Relaxed surfaces of CoPt (P4/mmm)

Miller indices refer to the conventional cell with roughly a = 2.7 Å, c = 3.7 Å. A slab's termination, or an adsorbate's site, needn't be the most stable one. Unless it was free, the lattice is the bulk crystal's, which may come from another functional.

A (101) slab (4 Co and 4 Pt atoms, net moment 9.4 μB), relaxed in RPBE:
8
Lattice="2.7116 0 0 0 4.6397 0 0 0 20.8209" pbc="T T F"
Pt 1.356 2.325 7.105
Co 0 4.579 7.207
Co 0 3.067 9.243
Pt 1.356 0.749 9.345
Pt 1.356 3.776 11.476
Co 0 1.458 11.578
Co 0 4.586 13.613
Pt 1.356 2.2 13.716

A (101) slab with C added as an adsorbate (1 C, 16 Co and 16 Pt atoms, net moment 36.4 μB), relaxed in RPBE with the first 16 atoms held:
33
Lattice="5.4232 4.6397 0 -5.4232 4.6397 0 0 0 20.8209" pbc="T T F"
Pt -1.356 2.325 5.855
Pt 1.356 2.325 5.855
Pt -1.356 6.965 5.855
Pt 1.356 6.965 5.855
Co -2.712 4.579 5.957
Co 0 4.579 5.957
Co 2.712 4.579 5.957
Co 0 9.218 5.957
Co -2.712 3.067 7.993
Co 0 3.067 7.993
Co 2.712 3.067 7.993
Co 0 7.707 7.993
Pt -4.067 5.389 8.095
Pt -1.356 5.389 8.095
Pt 1.356 5.389 8.095
Pt 4.067 5.389 8.095
Pt -4.068 3.794 10.231
Pt -1.356 3.794 10.231
Pt 1.357 3.76 10.238
Pt 4.066 3.76 10.238
Co 0.005 1.459 10.326
Co -2.712 6.118 10.264
Co -0.005 6.099 10.326
Co 2.712 6.109 10.312
Co 2.712 4.641 12.336
Co -2.712 4.493 12.428
Co 0.046 4.583 12.361
Co -0.046 9.222 12.361
Pt -1.367 2.206 12.469
Pt 1.309 2.254 12.541
Pt 1.367 6.846 12.469
Pt -1.309 6.894 12.541
C -2.712 5.92 13.471

A (101) slab with CH3 added as an adsorbate (1 C, 16 Co, 3 H and 16 Pt atoms, net moment 37.6 μB), relaxed in RPBE with the first 16 atoms held:
36
Lattice="5.4232 4.6397 0 -5.4232 4.6397 0 0 0 20.8209" pbc="T T F"
Pt -1.356 2.325 5.855
Pt 1.356 2.325 5.855
Pt -1.356 6.965 5.855
Pt 1.356 6.965 5.855
Co -2.712 4.579 5.957
Co 0 4.579 5.957
Co 2.712 4.579 5.957
Co 0 9.218 5.957
Co -2.712 3.067 7.993
Co 0 3.067 7.993
Co 2.712 3.067 7.993
Co 0 7.707 7.993
Pt -4.067 5.389 8.095
Pt -1.356 5.389 8.095
Pt 1.356 5.389 8.095
Pt 4.067 5.389 8.095
Pt 1.356 3.729 10.247
Pt -4.068 3.777 10.221
Pt -1.351 3.77 10.225
Pt 4.063 3.771 10.225
Co 0.024 1.458 10.332
Co -2.735 6.097 10.332
Co 0.011 6.087 10.325
Co 2.701 6.087 10.325
Co -2.69 4.595 12.339
Co -0.022 9.235 12.34
Co -0.011 4.594 12.351
Co 2.723 4.594 12.351
Pt -1.37 2.207 12.455
Pt -1.342 6.846 12.455
Pt 1.356 6.844 12.458
Pt 1.356 2.243 12.645
C 1.358 1.969 14.745
H 0.469 1.413 15.063
H -3.162 6.077 15.064
H 1.345 2.974 15.185

A (101) slab with CH3 added as an adsorbate (1 C, 16 Co, 3 H and 16 Pt atoms, net moment 37 μB), relaxed in RPBE with the first 16 atoms held:
36
Lattice="5.4232 4.6397 0 -5.4232 4.6397 0 0 0 20.8209" pbc="T T F"
Pt -1.356 2.325 5.855
Pt 1.356 2.325 5.855
Pt -1.356 6.965 5.855
Pt 1.356 6.965 5.855
Co -2.712 4.579 5.957
Co 0 4.579 5.957
Co 2.712 4.579 5.957
Co 0 9.218 5.957
Co -2.712 3.067 7.993
Co 0 3.067 7.993
Co 2.712 3.067 7.993
Co 0 7.707 7.993
Pt -4.067 5.389 8.095
Pt -1.356 5.389 8.095
Pt 1.356 5.389 8.095
Pt 4.067 5.389 8.095
Pt -4.061 3.779 10.223
Pt -1.343 3.802 10.245
Pt 1.344 3.8 10.244
Pt 4.062 3.78 10.223
Co 0.001 1.477 10.307
Co -2.714 6.109 10.314
Co 0 6.102 10.32
Co 2.714 6.11 10.313
Co 0 9.232 12.345
Pt -1.354 2.191 12.449
Co -2.725 4.59 12.355
Co 2.726 4.59 12.354
Pt -1.356 6.852 12.44
Pt 1.355 6.853 12.44
Pt 1.352 2.191 12.45
Co 0.002 4.574 12.569
C 0.022 4.691 14.585
H -0.787 4.033 14.926
H 0.991 4.309 14.927
H -0.136 5.709 14.959
